Relaxed structures: F-43m ZnSe(110) on Pnma LaGaO3(001)

2 cells of ZnSe(110) on 1 of LaGaO3(001), with [001] along [100]; the film is strained by −2.6% and −2.7% in the plane and +2.1% along its normal. The learned potential PET-MAD placed the film on the substrate, for up to three pairs of terminations. DFT then relaxed up to 6 Å on each side of the interface, with the rest of the substrate held and the rest of the film rigid, and the same atoms of each slab alone.

The interface (14 Ga, 14 La, 42 O, 20 Se and 20 Zn atoms), relaxed in r2SCAN+rVV10:
110
Lattice="5.4908 0 0 0 7.7711 0 0 0 51.84" pbc="T T F"
O 4.547 0.043 6.536
O 4.545 3.844 6.536
O 2.488 5.83 7.146
La 0.047 1.947 7.456
Ga 2.943 3.956 7.541
La 5.476 5.832 7.459
Ga 2.944 7.705 7.542
O 2.627 1.942 7.601
O 1.28 4.029 8.693
O 1.281 7.627 8.697
O 3.949 4.169 9.143
O 3.951 7.482 9.141
O 5.372 1.943 9.869
La 2.821 1.944 10.224
La 2.604 5.829 10.239
Ga 0.012 0.014 10.255
Ga 0.012 3.873 10.256
O 0.125 5.828 10.597
O 1.51 0.305 11.496
O 1.51 3.58 11.495
O 4.265 0.287 11.782
O 4.265 3.599 11.782
O 2.795 5.828 12.634
Ga 2.745 0 13.015
La 0.122 1.943 12.987
Ga 2.745 3.886 13.015
La 5.369 5.828 13.044
O 2.696 1.943 13.397
O 1.226 4.173 14.249
O 1.226 7.484 14.249
O 3.972 4.173 14.537
O 3.972 7.484 14.537
O 5.441 1.943 15.389
La 2.624 5.828 15.742
Ga 0 0 15.771
La 2.867 1.943 15.799
Ga 0 3.886 15.771
O 0.05 5.828 16.152
O 1.519 0.287 17.004
O 1.519 3.599 17.004
O 4.265 0.287 17.293
O 4.265 3.599 17.293
O 2.795 5.828 18.144
Ga 2.745 0 18.526
La 0.122 1.943 18.497
Ga 2.745 3.886 18.526
La 5.369 5.828 18.554
O 2.696 1.943 18.907
O 1.195 4.157 19.692
O 1.195 7.499 19.692
O 3.972 4.094 20.08
O 3.972 7.562 20.08
O 5.47 1.942 20.995
La 2.641 5.828 21.188
La 2.914 1.943 21.317
Ga 0.032 3.894 21.29
Ga 0.032 7.762 21.29
O 0 5.828 21.587
O 1.664 0.093 22.317
O 1.665 3.792 22.317
O 4.497 0.199 23.048
O 4.496 3.685 23.048
O 2.949 5.828 23.645
Ga 2.764 0.001 23.868
O 2.676 1.943 23.921
Ga 2.764 3.884 23.868
La 0.118 5.827 24.058
La 0.259 1.942 24.266
O 1.36 4.003 25.146
O 1.36 7.651 25.146
Se 3.928 5.823 26.72
Se 3.868 1.937 26.77
Zn 2.398 3.923 26.853
Zn 2.397 7.723 26.853
Zn 5.117 1.935 28.832
Zn 5.131 5.821 28.823
Se 1.074 3.877 28.857
Se 1.074 7.766 28.858
Se 3.83 1.935 30.89
Zn 2.41 3.879 30.888
Se 3.833 5.821 30.879
Zn 2.41 7.762 30.888
Zn 5.156 1.935 32.923
Se 1.085 3.877 32.923
Zn 5.156 5.82 32.923
Se 1.085 7.763 32.923
Se 3.83 1.935 34.961
Zn 2.41 3.877 34.96
Se 3.83 5.82 34.961
Zn 2.41 7.763 34.96
Zn 5.156 1.935 36.998
Se 1.085 3.877 36.998
Zn 5.156 5.82 36.998
Se 1.085 7.763 36.998
Se 3.83 1.935 39.036
Zn 2.41 3.877 39.036
Se 3.83 5.82 39.036
Zn 2.41 7.763 39.036
Zn 5.171 1.94 41.04
Zn 5.171 5.826 41.04
Se 1.106 3.882 41.095
Se 1.106 7.768 41.095
Se 3.822 1.943 43.066
Se 3.822 5.829 43.066
Zn 2.386 0.001 43.204
Zn 2.386 3.886 43.204
Zn 0.077 1.943 44.67
Zn 0.077 5.829 44.67
Se 1.226 0 45.333
Se 1.226 3.886 45.333

The strained slab of F-43m ZnSe(110) alone (20 Se and 20 Zn atoms), relaxed in r2SCAN+rVV10:
40
Lattice="5.4908 0 0 0 7.7711 0 0 0 32" pbc="T T F"
Se 3.994 1.935 6.646
Se 3.994 5.819 6.646
Zn 2.846 3.879 7.308
Zn 2.846 7.763 7.309
Zn 5.154 1.934 8.775
Zn 5.154 5.82 8.776
Se 1.099 3.877 8.913
Se 1.099 7.762 8.914
Se 3.873 1.931 10.885
Zn 2.447 3.873 10.939
Se 3.873 5.816 10.885
Zn 2.447 7.759 10.94
Zn 5.175 1.926 12.944
Se 1.104 3.869 12.944
Zn 5.175 5.811 12.944
Se 1.104 7.754 12.944
Se 3.849 1.926 14.982
Zn 2.43 3.869 14.982
Se 3.849 5.811 14.982
Zn 2.43 7.754 14.982
Zn 5.175 1.926 17.02
Se 1.104 3.869 17.02
Zn 5.175 5.811 17.02
Se 1.104 7.754 17.02
Se 3.849 1.926 19.058
Zn 2.43 3.869 19.057
Se 3.849 5.811 19.058
Zn 2.43 7.754 19.057
Zn 5.19 1.931 21.062
Se 1.126 3.873 21.117
Zn 5.19 5.817 21.062
Se 1.126 7.759 21.117
Se 3.842 1.934 23.088
Se 3.842 5.82 23.088
Zn 2.406 3.877 23.226
Zn 2.406 7.763 23.226
Zn 0.097 1.934 24.692
Zn 0.097 5.82 24.692
Se 1.246 3.877 25.355
Se 1.246 7.762 25.355

The interface (14 Ga, 14 La, 42 O, 20 Se and 20 Zn atoms), relaxed in r2SCAN+rVV10:
110
Lattice="5.4908 0 0 0 7.7711 0 0 0 53.76" pbc="T T F"
O 0.704 3.737 7.299
O 4.388 7.751 7.273
O 2.873 5.605 7.959
La 5.369 1.809 8.316
Ga 2.332 3.85 8.261
La 5.309 5.69 8.262
Ga 2.888 7.601 8.326
O 2.819 2.04 8.46
O 1.222 7.546 9.171
O 4.173 4.099 9.812
O 1.477 4.109 9.91
O 3.905 7.564 9.97
O 0.019 1.887 10.736
La 2.812 2.017 11.048
Ga 0.026 3.872 11.127
La 2.698 5.786 11.087
Ga 5.462 0.005 11.156
O 0.095 5.875 11.452
O 1.559 0.274 12.281
O 1.473 3.578 12.448
O 4.265 0.287 12.639
O 4.265 3.599 12.639
O 2.795 5.828 13.491
La 0.122 1.943 13.844
Ga 2.745 0 13.873
Ga 2.745 3.886 13.873
La 5.369 5.828 13.901
O 2.696 1.943 14.254
O 1.226 4.173 15.106
O 1.226 7.484 15.106
O 3.972 4.173 15.394
O 3.972 7.484 15.394
O 5.441 1.943 16.246
Ga 0 0 16.628
Ga 0 3.886 16.628
La 2.624 5.828 16.599
La 2.867 1.943 16.656
O 0.05 5.828 17.009
O 1.519 0.287 17.861
O 1.519 3.599 17.861
O 4.265 0.287 18.15
O 4.265 3.599 18.15
O 2.795 5.828 19.001
Ga 2.745 0 19.383
La 0.122 1.943 19.355
Ga 2.745 3.886 19.383
La 5.369 5.828 19.411
O 2.696 1.943 19.765
O 1.138 7.529 20.512
O 4.11 4.197 20.748
O 1.387 4.114 20.819
O 3.933 7.531 20.931
O 5.454 1.985 21.86
La 2.818 1.942 22.14
Ga 5.47 7.76 22.144
Ga 5.429 3.909 22.155
La 2.684 5.832 22.153
O 0.064 5.803 22.492
O 1.634 0.164 23.062
O 3.894 3.769 23.358
O 4.279 0.14 23.704
O 1.096 3.751 24.02
Ga 2.453 0.021 24.742
O 2.756 5.893 24.688
Ga 2.777 3.832 24.886
O 2.82 1.851 25.014
La 5.327 5.809 24.964
La 5.329 1.928 25.102
O 0.809 7.728 25.668
O 4.11 3.949 26.202
Se 1.523 2.083 27.931
Zn 3.173 3.909 27.945
Se 1.54 5.721 27.884
Zn 2.531 0.016 28.42
Se 4.376 0.012 29.971
Zn 0.306 2.015 30.009
Zn 0.319 5.786 29.973
Se 4.336 3.904 30.05
Zn 3.07 0.011 32.038
Se 1.6 5.865 32.044
Se 1.61 1.937 32.057
Zn 2.993 3.906 32.072
Se 4.354 0.015 34.09
Zn 0.283 1.958 34.09
Se 4.354 3.901 34.09
Zn 0.283 5.844 34.09
Zn 3.028 0.015 36.127
Se 1.609 1.958 36.127
Zn 3.028 3.901 36.127
Se 1.609 5.844 36.127
Se 4.354 0.015 38.165
Zn 0.283 1.958 38.165
Se 4.354 3.901 38.165
Zn 0.283 5.844 38.165
Zn 3.028 0.015 40.203
Se 1.609 1.958 40.203
Zn 3.028 3.901 40.203
Se 1.609 5.844 40.203
Zn 0.268 1.963 42.207
Zn 0.268 5.849 42.207
Se 4.332 0.02 42.262
Se 4.332 3.906 42.262
Se 1.616 1.966 44.233
Se 1.616 5.852 44.233
Zn 3.052 0.024 44.371
Zn 3.052 3.909 44.371
Zn 5.361 1.966 45.837
Zn 5.361 5.852 45.837
Se 4.212 0.023 46.5
Se 4.212 3.909 46.5
